Relaxed surfaces of AgSbSe (Pnma)

Miller indices refer to the conventional cell with roughly a = 12.9 Å, b = 4.4 Å, c = 6.4 Å. A slab's termination, or an adsorbate's site, needn't be the most stable one. Unless it was free, the lattice is the bulk crystal's, which may come from another functional.

A (100) slab (4 Ag, 4 Sb and 4 Se atoms), relaxed in RPBE:
12
Lattice="4.473 0 0 0 6.5354 0 0 0 25.4761" pbc="T T F"
Se 1.118 2.033 7.243
Ag 3.355 3.332 7.694
Sb 3.355 5.655 9.27
Sb 1.118 1.032 9.639
Se 3.355 4.551 11.634
Ag 1.118 3.018 11.735
Ag 3.355 6.286 13.741
Se 1.118 1.283 13.842
Sb 3.355 4.3 15.837
Sb 1.118 2.387 16.206
Ag 1.118 0.064 17.782
Se 3.355 5.3 18.233

A (100) slab with C added as an adsorbate (8 Ag, 1 C, 8 Sb and 8 Se atoms, net moment 0.7 μB), relaxed in RPBE with the first 16 atoms held:
25
Lattice="4.473 6.5354 0 -4.473 6.5354 0 0 0 25.4761" pbc="T T F"
Se 1.118 2.033 5.993
Se 1.118 8.568 5.993
Ag -1.118 3.332 6.444
Ag -1.118 9.867 6.444
Sb -1.118 5.655 8.02
Sb 3.355 5.655 8.02
Sb -3.355 7.568 8.389
Sb 1.118 7.568 8.389
Se -1.118 4.551 10.384
Se -1.118 11.086 10.384
Ag 1.118 3.018 10.485
Ag 1.118 9.554 10.485
Ag -1.118 6.286 12.491
Ag 3.355 6.286 12.491
Se -3.355 7.818 12.592
Se 1.118 7.818 12.592
Sb -1.108 4.215 14.527
Sb -1.118 10.891 14.621
Sb 1.097 2.303 14.98
Sb 1.155 8.853 14.988
Ag -3.553 6.397 16.439
Ag 1.356 6.357 16.356
C 3.33 5.426 16.467
Se -1.079 5.425 16.829
Se -0.735 11.497 18.2

A (100) slab with C added as an adsorbate (8 Ag, 1 C, 8 Sb and 8 Se atoms), relaxed in RPBE with the first 16 atoms held:
25
Lattice="4.473 6.5354 0 -4.473 6.5354 0 0 0 25.4761" pbc="T T F"
Se 1.118 2.033 5.993
Se 1.118 8.568 5.993
Ag -1.118 3.332 6.444
Ag -1.118 9.867 6.444
Sb -1.118 5.655 8.02
Sb 3.355 5.655 8.02
Sb -3.355 7.568 8.389
Sb 1.118 7.568 8.389
Se -1.118 4.551 10.384
Se -1.118 11.086 10.384
Ag 1.118 3.018 10.485
Ag 1.118 9.554 10.485
Ag -1.118 6.286 12.491
Ag 3.355 6.286 12.491
Se -3.355 7.818 12.592
Se 1.118 7.818 12.592
Sb 2.716 4.553 14.808
Sb -0.009 1.942 14.867
Sb 1.353 9.2 14.852
C 0.719 3.886 15.046
Sb -1.049 5.053 15.052
Ag 0.816 7.3 16.727
Ag -3.747 6.562 17.002
Se 2.839 5.61 17.17
Se -1.329 5.991 17.493

A (100) slab with C added as an adsorbate (8 Ag, 1 C, 8 Sb and 8 Se atoms), relaxed in RPBE with the first 16 atoms held:
25
Lattice="4.473 6.5354 0 -4.473 6.5354 0 0 0 25.4761" pbc="T T F"
Se 1.118 2.033 5.993
Se 1.118 8.568 5.993
Ag -1.118 3.332 6.444
Ag -1.118 9.867 6.444
Sb -1.118 5.655 8.02
Sb 3.355 5.655 8.02
Sb -3.355 7.568 8.389
Sb 1.118 7.568 8.389
Se -1.118 4.551 10.384
Se -1.118 11.086 10.384
Ag 1.118 3.018 10.485
Ag 1.118 9.554 10.485
Ag -1.118 6.286 12.491
Ag 3.355 6.286 12.491
Se -3.355 7.818 12.592
Se 1.118 7.818 12.592
Sb -0.87 4.291 14.449
Sb -1.532 10.526 14.701
Sb 0.839 2.015 15.07
Sb 0.675 8.66 15.124
C -2.647 3.968 15.625
Ag -3.787 5.879 15.922
Ag 0.524 6.06 16.356
Se -1.329 4.034 17.128
Se 2.878 5.052 17.082

A (100) slab with C added as an adsorbate (8 Ag, 1 C, 8 Sb and 8 Se atoms), relaxed in RPBE with the first 16 atoms held:
25
Lattice="4.473 6.5354 0 -4.473 6.5354 0 0 0 25.4761" pbc="T T F"
Se 1.118 2.033 5.993
Se 1.118 8.568 5.993
Ag -1.118 3.332 6.444
Ag -1.118 9.867 6.444
Sb -1.118 5.655 8.02
Sb 3.355 5.655 8.02
Sb -3.355 7.568 8.389
Sb 1.118 7.568 8.389
Se -1.118 4.551 10.384
Se -1.118 11.086 10.384
Ag 1.118 3.018 10.485
Ag 1.118 9.554 10.485
Ag -1.118 6.286 12.491
Ag 3.355 6.286 12.491
Se -3.355 7.818 12.592
Se 1.118 7.818 12.592
Sb -1.212 3.857 13.871
Sb 2.591 4.345 14.773
Sb 0.755 2.13 15.009
Sb 0.37 8.622 15.051
C 1.828 10.09 15.431
Ag 0.021 5.613 15.787
Ag -4.358 6.477 16.6
Se -2.37 4.651 16.935
Se 2.366 5.238 17.196

A (100) slab with C added as an adsorbate (8 Ag, 1 C, 8 Sb and 8 Se atoms, net moment 0.2 μB), relaxed in RPBE with the first 16 atoms held:
25
Lattice="4.473 6.5354 0 -4.473 6.5354 0 0 0 25.4761" pbc="T T F"
Se 1.118 2.033 5.993
Se 1.118 8.568 5.993
Ag -1.118 3.332 6.444
Ag -1.118 9.867 6.444
Sb -1.118 5.655 8.02
Sb 3.355 5.655 8.02
Sb -3.355 7.568 8.389
Sb 1.118 7.568 8.389
Se -1.118 4.551 10.384
Se -1.118 11.086 10.384
Ag 1.118 3.018 10.485
Ag 1.118 9.554 10.485
Ag -1.118 6.286 12.491
Ag 3.355 6.286 12.491
Se -3.355 7.818 12.592
Se 1.118 7.818 12.592
C 3.353 6.857 14.864
Sb -1.12 4.064 15.01
Sb 0.611 1.697 15.11
Sb 1.621 8.233 15.11
Sb 3.366 5.145 16.067
Se -1.092 3.894 17.682
Ag -3.328 4.976 18.179
Ag 1.142 4.981 18.176
Se 3.381 6.117 18.599

A (100) slab (8 Ag, 8 Sb and 8 Se atoms), relaxed in RPBE with the first 16 atoms held:
24
Lattice="4.473 6.5354 0 -4.473 6.5354 0 0 0 25.4761" pbc="T T F"
Se 1.118 2.033 5.993
Se 1.118 8.568 5.993
Ag -1.118 3.332 6.444
Ag -1.118 9.867 6.444
Sb -1.118 5.655 8.02
Sb 3.355 5.655 8.02
Sb -3.355 7.568 8.389
Sb 1.118 7.568 8.389
Se -1.118 4.551 10.384
Se -1.118 11.086 10.384
Ag 1.118 3.018 10.485
Ag 1.118 9.554 10.485
Ag -1.118 6.286 12.491
Ag 3.355 6.286 12.491
Se -3.355 7.818 12.592
Se 1.118 7.818 12.592
Sb -1.114 4.301 14.588
Sb -1.115 10.837 14.588
Sb 1.122 2.388 14.955
Sb 1.121 8.925 14.954
Ag -3.354 6.599 16.524
Ag 1.117 6.6 16.524
Se -1.118 5.303 16.985
Se 3.355 5.308 16.984
